Relaxed structures from a DFT study of BCl3 adsorbed on bare Co(0001)

They can include metastable forms and reference structures, such as a clean host or a free molecule. Learned potentials proposed many of the starting structures, and made any amorphous part.

A slab (BCl3Co64, net moment 115.4 μB), relaxed in r2SCAN+rVV10 with the first 32 atoms held:
68
Lattice="9.8533 0 0 -4.9267 8.5332 0 0 0 27" pbc="T T F"
Co 0 1.422 5
Co 2.463 1.422 5
Co 4.927 1.422 5
Co 7.39 1.422 5
Co -1.232 3.555 5
Co 1.232 3.555 5
Co 3.695 3.555 5
Co 6.158 3.555 5
Co -2.463 5.689 5
Co 0 5.689 5
Co 2.463 5.689 5
Co 4.927 5.689 5
Co -3.695 7.822 5
Co -1.232 7.822 5
Co 1.232 7.822 5
Co 3.695 7.822 5
Co 1.232 0.711 7.001
Co 3.695 0.711 7.001
Co 6.158 0.711 7.001
Co 8.622 0.711 7.001
Co 0 2.844 7.001
Co 2.463 2.844 7.001
Co 4.927 2.844 7.001
Co 7.39 2.844 7.001
Co -1.232 4.978 7.001
Co 1.232 4.978 7.001
Co 3.695 4.978 7.001
Co 6.158 4.978 7.001
Co -2.463 7.111 7.001
Co 0 7.111 7.001
Co 2.463 7.111 7.001
Co 4.927 7.111 7.001
Co -1.265 3.575 9.045
Co 6.119 3.576 9.043
Co -2.501 5.712 9.044
Co 2.429 5.713 9.048
Co 4.893 5.708 9.043
Co 3.656 7.84 9.048
Co -0.027 1.437 9.058
Co 2.428 1.442 9.11
Co 4.882 1.428 9.098
Co 7.343 1.437 9.063
Co 1.205 3.571 9.058
Co 3.656 3.571 9.056
Co -0.036 5.722 9.063
Co -3.728 7.848 9.057
Co 1.187 7.848 9.085
Co -1.259 7.858 9.098
Co 1.168 0.707 11.043
Co 8.598 0.724 10.953
Co -0.045 2.87 10.964
Co 2.435 2.901 11.043
Co 4.902 2.893 10.963
Co 7.362 2.869 10.959
Co -1.267 4.989 10.959
Co 1.208 4.991 10.953
Co 3.663 5.002 10.966
Co 6.119 5 10.965
Co -2.518 7.108 10.964
Co 2.454 7.116 10.98
Co 4.889 7.126 10.966
Co 3.697 0.709 11.146
Co 6.152 0.742 11.069
Co -0.03 7.1 11.068
B 0.053 8.503 12.606
Cl 2.328 1.5 12.89
Cl 5.988 1.143 13.59
Cl -0.457 7.044 13.592

A slab (BCl3Co64, net moment 115.6 μB), relaxed in r2SCAN+rVV10 with the first 32 atoms held:
68
Lattice="9.8533 0 0 -4.9267 8.5332 0 0 0 27" pbc="T T F"
Co 0 1.422 5
Co 2.463 1.422 5
Co 4.927 1.422 5
Co 7.39 1.422 5
Co -1.232 3.555 5
Co 1.232 3.555 5
Co 3.695 3.555 5
Co 6.158 3.555 5
Co -2.463 5.689 5
Co 0 5.689 5
Co 2.463 5.689 5
Co 4.927 5.689 5
Co -3.695 7.822 5
Co -1.232 7.822 5
Co 1.232 7.822 5
Co 3.695 7.822 5
Co 1.232 0.711 7.001
Co 3.695 0.711 7.001
Co 6.158 0.711 7.001
Co 8.622 0.711 7.001
Co 0 2.844 7.001
Co 2.463 2.844 7.001
Co 4.927 2.844 7.001
Co 7.39 2.844 7.001
Co -1.232 4.978 7.001
Co 1.232 4.978 7.001
Co 3.695 4.978 7.001
Co 6.158 4.978 7.001
Co -2.463 7.111 7.001
Co 0 7.111 7.001
Co 2.463 7.111 7.001
Co 4.927 7.111 7.001
Co -0.027 1.442 9.05
Co -1.27 3.569 9.042
Co -0.032 5.71 9.048
Co 2.435 1.432 9.074
Co 4.897 1.444 9.099
Co 7.35 1.437 9.059
Co 1.204 3.58 9.067
Co 3.669 3.566 9.077
Co 6.114 3.567 9.063
Co -2.495 5.715 9.052
Co 2.425 5.701 9.056
Co 4.896 5.719 9.056
Co -3.729 7.841 9.089
Co -1.271 7.849 9.069
Co 3.668 7.839 9.055
Co 1.2 7.856 9.054
Co 8.585 0.738 10.948
Co 3.652 0.725 11.026
Co 6.171 0.694 11.045
Co 1.2 0.775 11.03
Co -0.024 2.868 10.978
Co 2.411 2.87 11.033
Co 7.388 2.881 10.961
Co -1.256 4.995 10.963
Co 3.673 5.003 11.029
Co 6.129 4.978 10.953
Co -2.458 7.1 11.04
Co -0.025 7.098 10.954
Co 2.433 7.115 10.967
Co 4.859 7.101 11.039
Co 4.894 2.913 11.092
Co 1.199 5.003 11.054
B 2.454 4.317 12.448
Cl -3.726 7.847 12.847
Cl 4.92 1.374 12.876
Cl 2.489 4.262 14.172

A slab (BCl3Co64, net moment 103.6 μB), relaxed in rev-vdW-DF2 with the first 32 atoms held:
68
Lattice="9.8918 0 0 -4.9459 8.5665 0 0 0 27.1053" pbc="T T F"
Co 0 1.428 5.019
Co 2.473 1.428 5.019
Co 4.946 1.428 5.019
Co 7.419 1.428 5.019
Co -1.237 3.569 5.019
Co 1.237 3.569 5.019
Co 3.709 3.569 5.019
Co 6.182 3.569 5.019
Co -2.473 5.711 5.019
Co 0 5.711 5.019
Co 2.473 5.711 5.019
Co 4.946 5.711 5.019
Co -3.709 7.853 5.019
Co -1.237 7.853 5.019
Co 1.237 7.853 5.019
Co 3.709 7.853 5.019
Co 1.237 0.714 7.028
Co 3.709 0.714 7.028
Co 6.182 0.714 7.028
Co 8.656 0.714 7.028
Co 0 2.855 7.028
Co 2.473 2.855 7.028
Co 4.946 2.855 7.028
Co 7.419 2.855 7.028
Co -1.237 4.997 7.028
Co 1.237 4.997 7.028
Co 3.709 4.997 7.028
Co 6.182 4.997 7.028
Co -2.473 7.139 7.028
Co 0 7.139 7.028
Co 2.473 7.139 7.028
Co 4.946 7.139 7.028
Co 0.016 1.419 9.07
Co 2.478 1.407 9.107
Co 4.939 1.418 9.067
Co 7.424 1.425 9.064
Co -1.232 3.566 9.064
Co 1.242 3.566 9.056
Co 3.712 3.566 9.055
Co 6.187 3.567 9.063
Co -2.468 5.721 9.067
Co 0.006 5.708 9.054
Co 2.478 5.708 9.059
Co 4.95 5.71 9.055
Co 1.241 7.849 9.054
Co 3.716 7.849 9.056
Co -3.689 7.858 9.107
Co -1.247 7.859 9.106
Co 6.199 0.712 10.991
Co 8.641 0.712 10.991
Co -0.006 2.869 10.991
Co 2.474 2.896 10.987
Co 4.953 2.868 10.989
Co 7.42 2.855 11.004
Co -1.227 4.984 10.991
Co 1.242 4.998 10.998
Co 3.707 4.998 10.997
Co 6.175 4.984 10.989
Co 0.038 7.116 10.986
Co 2.475 7.134 10.998
Co 4.912 7.117 10.988
Co 1.215 0.726 11.097
Co 3.73 0.727 11.099
Co -2.474 7.114 11.099
B -2.457 8.557 12.777
Cl 0.958 0.875 13.46
Cl 4.028 0.876 13.451
Cl -2.454 6.781 13.452

A slab (BCl3Co64, net moment 105.6 μB), relaxed in vdW-DF2 with the first 32 atoms held:
68
Lattice="10.2031 0 0 -5.1016 8.8362 0 0 0 27.9585" pbc="T T F"
Co 0 1.472 5.178
Co 2.55 1.472 5.178
Co 5.102 1.472 5.178
Co 7.652 1.472 5.178
Co -1.276 3.681 5.178
Co 1.276 3.681 5.178
Co 3.826 3.681 5.178
Co 6.377 3.681 5.178
Co -2.55 5.891 5.178
Co 0 5.891 5.178
Co 2.55 5.891 5.178
Co 5.102 5.891 5.178
Co -3.826 8.1 5.178
Co -1.276 8.1 5.178
Co 1.276 8.1 5.178
Co 3.826 8.1 5.178
Co 1.276 0.736 7.249
Co 3.826 0.736 7.249
Co 6.377 0.736 7.249
Co 8.928 0.736 7.249
Co 0 2.945 7.249
Co 2.55 2.945 7.249
Co 5.102 2.945 7.249
Co 7.652 2.945 7.249
Co -1.276 5.155 7.249
Co 1.276 5.155 7.249
Co 3.826 5.155 7.249
Co 6.377 5.155 7.249
Co -2.55 7.363 7.249
Co 0 7.363 7.249
Co 2.55 7.363 7.249
Co 5.102 7.363 7.249
Co 7.662 1.468 9.347
Co -1.267 3.675 9.347
Co 1.285 3.675 9.339
Co 3.835 3.676 9.338
Co 6.386 3.676 9.348
Co 0.011 5.885 9.338
Co 2.561 5.885 9.348
Co 5.111 5.886 9.338
Co 1.286 8.093 9.338
Co 3.837 8.095 9.339
Co 2.561 1.446 9.406
Co 0.024 1.458 9.366
Co 5.094 1.457 9.364
Co -2.541 5.905 9.364
Co -3.798 8.104 9.406
Co -1.285 8.105 9.408
Co 6.398 0.731 11.328
Co 8.917 0.732 11.329
Co 7.658 2.942 11.348
Co -0.002 2.957 11.329
Co 2.558 2.991 11.323
Co 5.114 2.954 11.327
Co -1.261 5.138 11.328
Co 6.375 5.139 11.327
Co 1.285 5.152 11.342
Co 3.83 5.152 11.341
Co 0.052 7.333 11.323
Co 5.066 7.335 11.324
Co 2.558 7.356 11.342
Co 1.26 0.745 11.459
Co 3.843 0.74 11.472
Co -2.545 7.347 11.472
B -2.515 8.815 13.318
Cl 1.044 0.871 13.983
Cl 4.133 0.872 13.981
Cl -2.515 7.03 13.981

A slab (BCl3Co64, net moment 103.3 μB), relaxed in rev-vdW-DF2 with the first 32 atoms held:
68
Lattice="9.8918 0 0 -4.9459 8.5665 0 0 0 27.1053" pbc="T T F"
Co 0 1.428 5.019
Co 2.473 1.428 5.019
Co 4.946 1.428 5.019
Co 7.419 1.428 5.019
Co -1.237 3.569 5.019
Co 1.237 3.569 5.019
Co 3.709 3.569 5.019
Co 6.182 3.569 5.019
Co -2.473 5.711 5.019
Co 0 5.711 5.019
Co 2.473 5.711 5.019
Co 4.946 5.711 5.019
Co -3.709 7.853 5.019
Co -1.237 7.853 5.019
Co 1.237 7.853 5.019
Co 3.709 7.853 5.019
Co 1.237 0.714 7.028
Co 3.709 0.714 7.028
Co 6.182 0.714 7.028
Co 8.656 0.714 7.028
Co 0 2.855 7.028
Co 2.473 2.855 7.028
Co 4.946 2.855 7.028
Co 7.419 2.855 7.028
Co -1.237 4.997 7.028
Co 1.237 4.997 7.028
Co 3.709 4.997 7.028
Co 6.182 4.997 7.028
Co -2.473 7.139 7.028
Co 0 7.139 7.028
Co 2.473 7.139 7.028
Co 4.946 7.139 7.028
Co -1.234 3.564 9.049
Co 0 5.712 9.044
Co 4.954 5.721 9.05
Co 0.011 1.423 9.062
Co 2.478 1.415 9.064
Co 4.954 1.425 9.084
Co 7.419 1.421 9.067
Co 1.243 3.569 9.065
Co 3.721 3.562 9.074
Co 6.18 3.561 9.063
Co -2.467 5.716 9.065
Co 2.473 5.705 9.062
Co 3.721 7.847 9.066
Co -3.703 7.851 9.088
Co -1.238 7.854 9.075
Co 1.246 7.861 9.06
Co 3.71 0.721 11.029
Co 8.642 0.723 10.984
Co 1.236 0.757 11.047
Co 0.002 2.862 11.001
Co 2.442 2.87 11.029
Co 7.448 2.871 10.987
Co -1.227 4.991 10.993
Co 1.225 4.998 11.046
Co 3.715 5.01 11.028
Co 6.179 4.971 10.98
Co 0.014 7.102 10.982
Co 2.476 7.122 11
Co 6.221 0.687 11.054
Co 4.948 2.889 11.068
Co -2.439 7.112 11.054
Co 4.913 7.113 11.055
B 2.479 4.335 12.432
Cl 4.974 1.377 12.874
Cl -3.707 7.864 12.856
Cl 2.543 4.278 14.164

A slab (BCl3Co64, net moment 105.4 μB), relaxed in vdW-DF2 with the first 32 atoms held:
68
Lattice="10.2031 0 0 -5.1016 8.8362 0 0 0 27.9585" pbc="T T F"
Co 0 1.472 5.178
Co 2.55 1.472 5.178
Co 5.102 1.472 5.178
Co 7.652 1.472 5.178
Co -1.276 3.681 5.178
Co 1.276 3.681 5.178
Co 3.826 3.681 5.178
Co 6.377 3.681 5.178
Co -2.55 5.891 5.178
Co 0 5.891 5.178
Co 2.55 5.891 5.178
Co 5.102 5.891 5.178
Co -3.826 8.1 5.178
Co -1.276 8.1 5.178
Co 1.276 8.1 5.178
Co 3.826 8.1 5.178
Co 1.276 0.736 7.249
Co 3.826 0.736 7.249
Co 6.377 0.736 7.249
Co 8.928 0.736 7.249
Co 0 2.945 7.249
Co 2.55 2.945 7.249
Co 5.102 2.945 7.249
Co 7.652 2.945 7.249
Co -1.276 5.155 7.249
Co 1.276 5.155 7.249
Co 3.826 5.155 7.249
Co 6.377 5.155 7.249
Co -2.55 7.363 7.249
Co 0 7.363 7.249
Co 2.55 7.363 7.249
Co 5.102 7.363 7.249
Co 0.018 1.466 9.347
Co -1.27 3.675 9.329
Co 6.376 3.668 9.348
Co 0.006 5.887 9.328
Co 5.111 5.9 9.34
Co 1.288 8.11 9.345
Co 2.56 1.455 9.358
Co 5.115 1.468 9.379
Co 7.654 1.462 9.356
Co 1.287 3.682 9.355
Co 3.842 3.671 9.37
Co -2.54 5.898 9.354
Co 2.553 5.88 9.351
Co -3.816 8.095 9.388
Co -1.275 8.1 9.37
Co 3.846 8.092 9.353
Co 8.915 0.749 11.32
Co 0.001 2.948 11.335
Co 7.694 2.965 11.323
Co -1.26 5.145 11.333
Co 6.377 5.12 11.316
Co 0.02 7.314 11.318
Co 2.557 7.351 11.332
Co 3.828 0.744 11.374
Co 6.432 0.696 11.41
Co 1.277 0.793 11.399
Co 2.516 2.966 11.389
Co 5.115 2.99 11.415
Co 1.274 5.155 11.418
Co 3.828 5.162 11.398
Co -2.499 7.324 11.408
Co 5.059 7.328 11.408
B 2.557 4.456 12.806
Cl 5.137 1.413 13.325
Cl -3.813 8.107 13.307
Cl 2.615 4.394 14.549
